Relaxed structures: R3m MoS2(0001) on P3121 AlPO4(0001)

9 cells of MoS2(0001) on 4 of AlPO4(0001), with [2-1-10] along [11-20]; the film is strained by +2.6% and +2.6% in the plane and −1.1% along its normal. The learned potential PET-MAD placed the film on the substrate, for up to three pairs of terminations. DFT then relaxed up to 6 Å on each side of the interface, with the rest of the substrate held and the rest of the film rigid, and the same atoms of each slab alone.

The interface (24 Al, 36 Mo, 96 O, 24 P and 72 S atoms), relaxed in r2SCAN+rVV10:
252
Lattice="-9.7838 0 0 4.8919 -8.473 0 0 0 60.48" pbc="T T F"
O -2.361 -8.274 7.904
O -4.807 -4.038 7.904
O 2.926 -8.211 8.162
O 0.48 -3.975 8.162
Al 4.187 -7.574 9.246
P -5.176 -4.503 9.227
Al 1.741 -3.338 9.246
P -7.622 -0.267 9.227
O -5.957 -5.863 9.286
O -1.262 -5.642 9.256
P -0.474 -4.415 9.317
O -8.403 -1.627 9.286
O -3.708 -1.406 9.256
P -2.92 -0.179 9.317
O -3.867 -7.634 9.855
O 1.276 -7.395 9.862
O -6.313 -3.398 9.855
O -1.17 -3.158 9.862
O -4.122 -4.649 10.35
O 0.852 -4.548 10.394
O -6.568 -0.412 10.35
O -1.594 -0.312 10.394
Al -3.585 -6.176 11.037
Al -6.031 -1.939 11.037
Al 1.243 -6.166 11.081
Al -1.204 -1.93 11.081
O -2.103 -5.99 11.87
O 2.772 -5.958 11.878
O -4.549 -1.753 11.87
O 0.326 -1.721 11.878
O -4.697 -6.685 12.31
O -7.143 -2.448 12.31
O 0.216 -6.67 12.383
O -2.23 -2.434 12.383
P 3.709 -6.5 12.95
P 1.263 -2.264 12.95
P -1.178 -6.508 12.962
P -3.624 -2.271 12.962
O -1.656 -7.855 13.485
O 3.236 -7.855 13.485
O -4.102 -3.619 13.485
O 0.79 -3.619 13.485
O -6.046 -5.511 14.118
O -1.154 -5.511 14.118
O -8.492 -1.275 14.118
O -3.6 -1.275 14.118
Al -5.081 -4.237 14.787
Al -0.189 -4.237 14.787
Al -7.526 0 14.787
Al -2.635 0 14.787
O -3.6 -7.198 15.456
O 1.292 -7.198 15.456
O -6.046 -2.962 15.456
O -1.154 -2.962 15.456
O -4.102 -4.854 16.09
O 0.79 -4.854 16.09
O -6.548 -0.618 16.09
O -1.656 -0.618 16.09
P -3.573 -6.189 16.601
P 1.319 -6.189 16.601
P -6.019 -1.952 16.601
P -1.127 -1.952 16.601
O -2.153 -5.979 17.112
O 2.739 -5.979 17.112
O -4.599 -1.743 17.112
O 0.293 -1.743 17.112
O -4.434 -6.717 17.746
O 0.458 -6.717 17.746
O -6.88 -2.48 17.746
O -1.988 -2.48 17.746
Al -1.129 -6.518 18.415
Al 3.763 -6.518 18.415
Al -3.575 -2.282 18.415
Al 1.317 -2.282 18.415
O -1.75 -7.992 19.084
O 3.142 -7.992 19.084
O -4.196 -3.755 19.084
O 0.696 -3.755 19.084
O -5.975 -5.362 19.717
O -1.083 -5.362 19.717
O -8.421 -1.125 19.717
O -3.529 -1.125 19.717
P -5.083 -4.237 20.229
P -0.191 -4.237 20.229
P -7.529 0 20.229
P -2.638 0 20.229
O -3.529 -7.348 20.74
O 1.363 -7.348 20.74
O -5.975 -3.111 20.74
O -1.083 -3.111 20.74
O -4.196 -4.718 21.373
O 0.696 -4.718 21.373
O -6.642 -0.481 21.373
O -1.75 -0.481 21.373
Al -3.575 -6.191 22.043
Al 1.317 -6.191 22.043
Al -6.021 -1.955 22.043
Al -1.129 -1.955 22.043
O -1.988 -5.993 22.712
O 2.904 -5.993 22.712
O -4.434 -1.756 22.712
O 0.458 -1.756 22.712
O -4.599 -6.73 23.345
O 0.293 -6.73 23.345
O -7.045 -2.494 23.345
O -2.153 -2.494 23.345
P -1.123 -6.5 23.855
P -5.988 -6.414 23.877
P -3.553 -2.158 23.922
P -8.428 -2.133 23.882
O -1.632 -7.794 24.485
O 0.806 -3.431 24.459
O 3.348 -7.641 24.657
O -4.097 -3.358 24.687
O -5.952 -5.213 24.776
O -1.176 -5.43 24.934
O -3.425 -0.948 24.854
O -8.465 -1.033 24.965
Al -0.352 -4.071 25.514
Al -2.714 -8.195 25.803
Al 2.389 -8.391 25.924
Al -5.298 -4.111 25.885
O -6.264 -2.633 26.133
O -1.477 -2.998 26.302
O -3.262 -6.653 26.519
O 1.673 -7.033 26.807
O 0.691 -4.709 26.786
O -6.558 -5.057 27.221
O -4.399 -1.367 27.249
O -1.432 -0.71 27.168
O -6.828 -0.472 27.227
O -3.989 -4.345 27.256
P -5.921 -1.689 27.283
P 1.862 -5.629 27.385
P -1.354 -2.172 27.597
P -3.18 -5.72 27.756
O -1.709 -5.247 28.008
Al -4.113 -2.845 28.31
O -0.099 -2.693 28.333
Al -0.164 -4.512 28.493
O -5.881 -2.54 28.607
O -2.463 -2.508 28.624
O 1.277 -5.525 28.834
O -3.837 -6.211 28.972
S -5.373 -6.953 31.23
S -2.063 -6.97 31.213
S -6.973 -4.112 31.207
S -3.746 -4.071 31.182
S -0.437 -4.147 31.157
S -8.586 -1.278 31.195
S -2.078 -1.242 31.246
S 1.187 -6.986 31.265
S -5.33 -1.254 31.251
Mo -3.712 -7.877 32.736
Mo -5.351 -5.053 32.728
Mo -2.095 -5.065 32.691
Mo 1.193 -5.072 32.73
Mo -6.971 -2.231 32.744
Mo -0.441 -2.226 32.709
Mo -0.45 -7.874 32.795
Mo 2.817 -7.878 32.8
Mo -3.703 -2.216 32.761
S -3.705 -4.122 34.243
S -0.46 -4.121 34.214
S -5.322 -6.921 34.287
S -2.101 -6.911 34.271
S 1.182 -6.919 34.313
S -6.974 -4.117 34.265
S -8.61 -1.294 34.256
S -5.345 -1.3 34.297
S -2.052 -1.311 34.29
S -3.706 -5.998 37.32
S -0.444 -5.998 37.32
S 2.817 -5.998 37.32
S -5.336 -3.173 37.32
S -2.075 -3.173 37.32
S 1.186 -3.173 37.32
S -6.967 -0.349 37.32
S -3.706 -0.349 37.32
S -0.444 -0.349 37.32
Mo -5.337 -6.938 38.853
Mo -2.075 -6.938 38.853
Mo 1.186 -6.938 38.853
Mo -6.967 -4.113 38.853
Mo -3.706 -4.113 38.853
Mo -0.445 -4.113 38.853
Mo -8.598 -1.289 38.853
Mo -5.337 -1.289 38.853
Mo -2.075 -1.289 38.853
S -3.705 -5.996 40.385
S -0.444 -5.996 40.385
S 2.817 -5.996 40.385
S -5.336 -3.172 40.385
S -2.075 -3.172 40.385
S 1.187 -3.172 40.385
S -6.966 -0.348 40.385
S -3.705 -0.348 40.385
S -0.444 -0.348 40.385
S -3.706 -7.881 43.455
S -0.444 -7.881 43.455
S 2.817 -7.881 43.455
S -5.336 -5.056 43.455
S -2.075 -5.056 43.455
S 1.186 -5.056 43.455
S -6.967 -2.232 43.455
S -3.706 -2.232 43.455
S -0.444 -2.232 43.455
Mo -3.706 -5.996 44.988
Mo -0.445 -5.996 44.988
Mo 2.817 -5.996 44.988
Mo -5.337 -3.172 44.988
Mo -2.075 -3.172 44.988
Mo 1.186 -3.172 44.988
Mo -6.967 -0.347 44.988
Mo -3.706 -0.347 44.988
Mo -0.445 -0.347 44.988
S -3.705 -7.879 46.52
S -0.444 -7.879 46.52
S 2.817 -7.879 46.52
S -5.336 -5.055 46.52
S -2.075 -5.055 46.52
S 1.187 -5.055 46.52
S -6.966 -2.231 46.52
S -3.705 -2.231 46.52
S -0.444 -2.231 46.52
S -5.339 -6.937 49.543
S -2.077 -6.937 49.543
S 1.184 -6.937 49.543
S -6.969 -4.113 49.543
S -3.708 -4.113 49.543
S -0.447 -4.113 49.543
S -8.6 -1.288 49.543
S -5.339 -1.288 49.543
S -2.077 -1.288 49.543
Mo -3.707 -7.879 51.076
Mo -0.446 -7.879 51.076
Mo 2.815 -7.879 51.076
Mo -5.338 -5.054 51.076
Mo -2.077 -5.054 51.076
Mo 1.185 -5.054 51.076
Mo -6.968 -2.23 51.076
Mo -3.707 -2.23 51.076
Mo -0.446 -2.23 51.076
S -5.338 -6.937 52.607
S -2.077 -6.937 52.607
S 1.185 -6.937 52.607
S -6.968 -4.112 52.607
S -3.707 -4.112 52.607
S -0.446 -4.112 52.607
S -8.599 -1.288 52.607
S -5.338 -1.288 52.607
S -2.077 -1.288 52.607

The strained slab of R3m MoS2(0001) alone (36 Mo and 72 S atoms), relaxed in r2SCAN+rVV10:
108
Lattice="-9.7838 0 0 4.8919 -8.473 0 0 0 34.56" pbc="T T F"
S -5.322 -6.948 6.588
S -2.061 -6.947 6.588
S 1.2 -6.947 6.589
S -6.953 -4.123 6.589
S -3.692 -4.123 6.589
S -0.43 -4.123 6.588
S -8.584 -1.299 6.588
S -5.322 -1.299 6.589
S -2.061 -1.299 6.589
Mo -3.692 -7.889 8.117
Mo -0.43 -7.889 8.117
Mo 2.831 -7.889 8.117
Mo -5.322 -5.065 8.117
Mo -2.061 -5.065 8.117
Mo 1.2 -5.065 8.117
Mo -6.953 -2.24 8.117
Mo -3.691 -2.24 8.117
Mo -0.43 -2.24 8.117
S -5.322 -6.947 9.644
S -2.061 -6.947 9.643
S 1.2 -6.947 9.643
S -6.953 -4.123 9.643
S -3.692 -4.123 9.643
S -0.43 -4.123 9.643
S -8.583 -1.299 9.644
S -5.322 -1.299 9.643
S -2.061 -1.298 9.643
S -3.692 -6.004 12.682
S -0.431 -6.004 12.682
S 2.831 -6.004 12.682
S -5.323 -3.179 12.682
S -2.061 -3.179 12.682
S 1.2 -3.179 12.682
S -6.953 -0.355 12.682
S -3.692 -0.355 12.682
S -0.431 -0.355 12.682
Mo -5.323 -6.944 14.215
Mo -2.062 -6.944 14.215
Mo 1.2 -6.944 14.215
Mo -6.954 -4.12 14.215
Mo -3.692 -4.12 14.215
Mo -0.431 -4.12 14.215
Mo -8.584 -1.295 14.215
Mo -5.323 -1.295 14.215
Mo -2.062 -1.295 14.215
S -3.692 -6.003 15.747
S -0.43 -6.003 15.747
S 2.831 -6.003 15.747
S -5.322 -3.178 15.747
S -2.061 -3.178 15.747
S 1.2 -3.178 15.747
S -6.953 -0.354 15.747
S -3.692 -0.354 15.747
S -0.43 -0.354 15.747
S -3.692 -7.887 18.817
S -0.431 -7.887 18.817
S 2.831 -7.887 18.817
S -5.323 -5.062 18.817
S -2.061 -5.062 18.817
S 1.2 -5.062 18.817
S -6.953 -2.238 18.817
S -3.692 -2.238 18.817
S -0.431 -2.238 18.817
Mo -3.692 -6.002 20.35
Mo -0.431 -6.002 20.35
Mo 2.83 -6.002 20.35
Mo -5.323 -3.178 20.35
Mo -2.062 -3.178 20.35
Mo 1.2 -3.178 20.35
Mo -6.954 -0.354 20.35
Mo -3.692 -0.354 20.35
Mo -0.431 -0.354 20.35
S -3.692 -7.886 21.882
S -0.43 -7.886 21.882
S 2.831 -7.886 21.882
S -5.322 -5.061 21.882
S -2.061 -5.061 21.882
S 1.2 -5.061 21.882
S -6.953 -2.237 21.882
S -3.692 -2.237 21.882
S -0.43 -2.237 21.882
S -5.325 -6.943 24.905
S -2.064 -6.943 24.905
S 1.198 -6.943 24.905
S -6.956 -4.119 24.905
S -3.694 -4.119 24.905
S -0.433 -4.119 24.905
S -8.586 -1.294 24.905
S -5.325 -1.294 24.905
S -2.064 -1.294 24.905
Mo -3.694 -7.885 26.438
Mo -0.432 -7.885 26.438
Mo 2.829 -7.885 26.438
Mo -5.324 -5.061 26.438
Mo -2.063 -5.061 26.438
Mo 1.198 -5.061 26.438
Mo -6.955 -2.236 26.438
Mo -3.694 -2.236 26.438
Mo -0.432 -2.236 26.438
S -5.324 -6.943 27.969
S -2.063 -6.943 27.969
S 1.198 -6.943 27.969
S -6.955 -4.119 27.969
S -3.694 -4.119 27.969
S -0.432 -4.119 27.969
S -8.585 -1.294 27.969
S -5.324 -1.294 27.969
S -2.063 -1.294 27.969
